Relaxed crystal structures

Mg2Pb (Fm-3m), relaxed in r2SCAN+rVV10:
{"group": "Fm-3m", "cell": {"a": 6.806}, "sites": [["Mg", "8c", 0.25, 0.25, 0.25], ["Pb", "4a", 0, 0, 0]]}

Ba2Pb (Fm-3m), relaxed in r2SCAN+rVV10:
{"group": "Fm-3m", "cell": {"a": 8.423}, "sites": [["Ba", "8c", 0.25, 0.25, 0.25], ["Pb", "4a", 0, 0, 0]]}

Ba2HgPb (Fm-3m), relaxed in r2SCAN+rVV10:
{"group": "Fm-3m", "cell": {"a": 8.409}, "sites": [["Ba", "8c", 0.25, 0.25, 0.25], ["Pb", "4a", 0, 0, 0], ["Hg", "4b", 0.5, 0.5, 0.5]]}

Na2BaPb (Fm-3m), relaxed in r2SCAN+rVV10:
{"group": "Fm-3m", "cell": {"a": 7.914}, "sites": [["Na", "8c", 0.25, 0.25, 0.25], ["Pb", "4a", 0, 0, 0], ["Ba", "4b", 0.5, 0.5, 0.5]]}

Ba2CdPb (Fm-3m), relaxed in r2SCAN+rVV10:
{"group": "Fm-3m", "cell": {"a": 8.449}, "sites": [["Ba", "8c", 0.25, 0.25, 0.25], ["Pb", "4a", 0, 0, 0], ["Cd", "4b", 0.5, 0.5, 0.5]]}

Tl2Pb6Te7 (Fm-3m), relaxed in r2SCAN+rVV10:
{"group": "Fm-3m", "cell": {"a": 12.798}, "sites": [["Te", "4a", 0, 0, 0], ["Te", "24d", 0, 0.25, 0.25], ["Tl", "8c", 0.25, 0.25, 0.25], ["Pb", "24e", 0.2556, 0, 0]]}

Na2Pb6Te7 (Fm-3m), relaxed in r2SCAN+rVV10:
{"group": "Fm-3m", "cell": {"a": 12.751}, "sites": [["Te", "4a", 0, 0, 0], ["Te", "24d", 0, 0.25, 0.25], ["Na", "8c", 0.25, 0.25, 0.25], ["Pb", "24e", 0.2492, 0, 0]]}
